Relaxed structures: P21 Te2O5(10-1) on P63/mmc BaAgSb(0001)

1 cell of Te2O5(10-1) on 2 of BaAgSb(0001), with [010] along [2-1-10]; the film is strained by +3.5% and +0.9% in the plane and −2.2% along its normal. The learned potential PET-MAD placed the film on the substrate, for up to three pairs of terminations. DFT then relaxed up to 6 Å on each side of the interface, with the rest of the substrate held and the rest of the film rigid, and the same atoms of each slab alone.

The interface (10 Ag, 10 Ba, 40 O, 10 Sb and 16 Te atoms), relaxed in r2SCAN+rVV10:
86
Lattice="-2.422 4.1951 0 -7.2661 -4.1951 0 0 0 56" pbc="T T F"
Ba -0.118 -0.065 7.093
Ag -4.78 -2.76 8.92
Sb -7.265 -1.396 8.879
Sb -2.412 -1.391 9.119
Ag -2.467 1.372 9.16
Ba -7.244 -4.181 11.34
Ba -4.873 -0.014 11.286
Sb -4.844 -2.797 13.626
Ag -7.266 -1.398 13.626
Ag -2.422 -1.398 13.626
Sb -2.422 1.398 13.626
Ba -4.844 0 15.928
Ba 0 0 15.928
Ag -4.844 -2.797 18.23
Sb -7.266 -1.398 18.23
Sb -2.422 -1.398 18.23
Ag -2.422 1.398 18.23
Ba -4.844 0 20.533
Ba 0 0 20.533
Sb -4.844 -2.797 22.835
Ag -7.266 -1.398 22.835
Ag -2.422 -1.398 22.835
Sb -2.422 1.398 22.835
Ba -4.87 0.014 25.114
Ba -7.256 -4.167 25.18
Sb -2.443 -1.329 27.162
Ag -2.452 1.452 27.407
Ag -7.259 1.398 27.453
Sb -7.288 -1.488 27.717
Ba -4.941 0.429 29.761
O -4.716 -2.411 29.936
O -9.496 -0.281 30.129
Te -6.507 -2.637 30.516
Te -1.634 -0.274 31.043
O -1.112 1.52 31.304
O -6.398 -0.838 31.461
O -3.367 0.516 31.85
O -5.962 -3.336 32.285
O -5.671 1.486 32.523
O -3.492 3.238 32.73
Te -6.899 0.017 33.105
Te -3.963 1.479 33.481
O -7.718 -1.505 33.801
O -5.103 -0.422 33.984
O -7.434 1.041 34.687
O -2.741 -1.433 34.833
Te -7.568 -2.73 35.535
Te -4.449 -1.488 35.55
O -6.274 -1.41 36.11
O -1.652 2.653 36.127
O -4.132 0.187 36.455
O -6.467 1.594 37.084
O -7.289 -3.409 37.449
O -4.009 2.696 37.405
Te -4.881 1.044 38.006
Te -2.269 3.171 38.035
O -5.678 -0.548 38.6
O -3.148 0.737 38.857
O -5.554 2.077 39.526
O -0.845 -0.353 39.721
Te -5.702 -1.653 40.356
Te -2.583 -0.411 40.371
O -7.052 -0.465 40.949
O -4.409 -0.333 40.932
O -2.266 1.264 41.277
O -4.601 2.671 41.906
O -9.41 -0.422 42.227
O -5.423 -2.332 42.271
Te -3.015 2.12 42.828
Te -7.669 0.052 42.856
O -3.923 0.655 43.54
O -1.263 1.797 43.674
O -3.681 3.218 44.38
O -6.175 -3.464 44.574
Te -0.669 0.707 45.214
Te -3.728 -0.591 45.277
O -5.24 0.442 45.943
O -2.498 0.782 45.868
O -7.617 -1.746 46.031
O -2.644 3.942 46.819
O -3.43 -1.329 47.079
O -7.637 0.996 47.304
Te -8.199 -0.86 47.61
Te -5.722 1.004 47.751
O -6.383 -0.838 48.332
O -1.776 2.398 48.871

The strained slab of P21 Te2O5(10-1) alone (40 O and 16 Te atoms), relaxed in r2SCAN+rVV10:
56
Lattice="-2.422 4.1951 0 -7.2661 -4.1951 0 0 0 33.6" pbc="T T F"
O -5.362 -2.464 7.131
O -0.204 -0.085 7.73
Te -2.138 0.302 8.217
Te -6.56 -2.715 8.412
O -1.173 1.936 8.682
O -3.686 1.357 8.889
O -6.219 -0.948 9.201
O -1.963 -0.418 10.013
O -8.485 0.513 9.971
O -5.98 1.546 10.105
Te -4.188 1.965 10.671
Te -6.821 -0.057 10.792
O -7.686 -1.588 11.419
O -5.07 -0.372 11.599
O -7.466 1.023 12.309
O -2.754 -1.45 12.435
Te -7.577 -2.726 13.141
Te -4.458 -1.483 13.157
O -6.284 -1.405 13.717
O -1.661 2.658 13.734
O -4.141 0.192 14.062
O -6.476 1.598 14.691
O -4.019 2.701 15.012
O -7.298 -3.405 15.056
Te -4.89 1.048 15.613
Te -2.278 3.175 15.642
O -5.687 -0.543 16.207
O -3.157 0.741 16.464
O -5.563 2.082 17.133
O -0.854 -0.348 17.328
Te -5.712 -1.649 17.963
Te -2.593 -0.406 17.978
O -4.418 -0.328 18.539
O -7.062 -0.461 18.556
O -2.276 1.269 18.884
O -4.611 2.675 19.513
O -9.419 -0.417 19.834
O -5.433 -2.327 19.878
Te -3.025 2.125 20.435
Te -7.679 0.057 20.463
O -3.932 0.66 21.147
O -1.272 1.802 21.281
O -3.69 3.222 21.987
O -6.185 -3.46 22.181
Te -0.679 0.711 22.821
Te -3.738 -0.587 22.884
O -2.508 0.786 23.475
O -7.626 -1.742 23.637
O -5.25 0.446 23.55
O -2.653 3.946 24.426
O -3.44 -1.324 24.686
O -7.646 1 24.911
Te -8.208 -0.856 25.217
Te -5.731 1.008 25.358
O -6.393 -0.834 25.939
O -1.785 2.402 26.478
